Relaxed surfaces of AgIn3Te2Sb2 (Cmm2)

Miller indices refer to the conventional cell with roughly a = 9.2 Å, b = 9.2 Å, c = 6.5 Å. A slab's termination, or an adsorbate's site, needn't be the most stable one. Unless it was free, the lattice is the bulk crystal's, which may come from another functional.

A (010) slab (3 Ag, 9 In, 6 Sb and 6 Te atoms), relaxed in r2SCAN+rVV10 with the first 8 atoms held:
24
Lattice="6.4319 0 0 0 9.1895 0 0 0 26.1356" pbc="T T F"
Sb 4.943 4.595 11.822
In 3.356 2.297 12.003
In 3.356 6.892 12.003
Sb 4.943 0 12.184
Ag 0.182 0 14.314
Te 1.625 2.348 14.314
In 6.211 4.595 14.314
Te 1.625 6.842 14.314
Sb 4.888 4.595 6.812
Sb 5.085 0 7.189
In 3.743 2.363 7.948
In 3.743 6.827 7.948
Ag 6.049 4.595 9.295
In 6.324 0 9.714
Te 1.54 2.403 9.774
Te 1.54 6.787 9.774
Sb 4.778 0 16.324
In 3.303 2.363 16.667
In 3.303 6.826 16.667
Sb 4.963 4.595 16.812
In 0.331 0 18.205
Ag 0.675 4.595 18.421
Te 1.81 2.202 19.056
Te 1.81 6.987 19.056

A (001) slab (4 Ag, 12 In, 8 Sb and 8 Te atoms), relaxed in r2SCAN+rVV10 with the first 12 atoms held:
32
Lattice="9.2434 0 0 0 9.1895 0 0 0 27.2638" pbc="T T F"
Sb 2.129 0 12.363
Sb 7.114 0 12.363
Sb 2.492 4.595 12.363
Sb 6.751 4.595 12.363
In 4.622 0 13.632
In 0 4.595 13.632
Ag 0 0 14.035
Ag 4.622 4.595 14.035
Te 4.622 2.247 15.477
Te 0 2.348 15.477
Te 0 6.842 15.477
Te 4.622 6.942 15.477
In 4.622 0 6.802
Ag 4.622 4.595 8.68
Ag 0 0 8.865
Te 0 2.608 8.94
Te 0 6.581 8.94
Te 4.622 2.028 9.104
Te 4.622 7.162 9.104
In 2.197 2.301 10.763
In 7.047 2.301 10.763
In 2.197 6.889 10.763
In 7.047 6.889 10.763
In 2.276 2.202 17.232
In 6.968 2.202 17.232
In 2.276 6.988 17.232
In 6.968 6.988 17.232
In 0 4.595 18.827
Sb 2.713 4.595 18.814
Sb 6.531 4.595 18.814
Sb 1.46 0 18.882
Sb 7.783 0 18.882

A (111) slab (3 Ag, 9 In, 6 Sb and 6 Te atoms), relaxed in r2SCAN+rVV10 with the first 8 atoms held:
24
Lattice="6.517 0 0 -0.0381 9.1564 0 0 0 26.0322" pbc="T T F"
Te 1.693 2.206 11.778
Sb 1.51 6.922 11.786
Ag 0.038 0.008 11.921
In 0.019 4.557 11.891
In 3.278 6.562 13.923
Te 4.862 8.992 14.117
In 3.297 2.237 14.18
Sb 5.045 4.421 14.254
Sb 1.786 2.279 6.861
Te 1.714 6.8 7.178
In 0.441 0.072 7.867
Ag 0.532 4.417 7.893
In 3.231 2.09 9.209
In 3.213 6.826 9.534
Te 4.873 4.46 9.561
Sb 4.886 9.071 9.758
Sb 1.508 2.342 16.375
Te 1.61 6.555 16.351
In 0.098 9.053 16.446
Ag 6.171 4.46 16.728
In 3.989 6.529 17.893
In 3.672 1.819 18.032
Sb 5.224 8.833 18.931
Te 4.832 4.165 19.143

A (021) slab (3 Ag, 9 In, 6 Sb and 6 Te atoms), relaxed in r2SCAN+rVV10 with the first 12 atoms held:
24
Lattice="9.1565 0 0 4.5451 7.9488 0 0 0 25.4491" pbc="T T F"
In 2.03 1.178 10.743
In 6.862 1.325 10.953
In 4.556 5.299 10.953
Ag 9.164 5.316 10.978
Sb 6.915 4.012 11.732
Te 11.355 3.873 11.819
Te 8.999 7.935 11.819
Sb 13.583 7.88 12.026
In 6.548 3.799 14.496
In 11.38 3.946 14.706
In 9.074 7.92 14.706
Ag 13.682 7.937 14.731
Sb 2.313 1.342 7.974
Te 6.828 1.055 8.145
In 9.009 2.811 8.061
Te 4.305 5.404 8.145
Sb 9.497 5.509 8.124
In 6.912 6.426 8.061
Ag 4.693 2.723 8.155
Te 8.97 2.669 15.694
Te 6.77 6.462 15.694
Sb 11.399 6.613 15.688
Sb 4.406 2.556 15.93
In 9.155 5.311 16.97
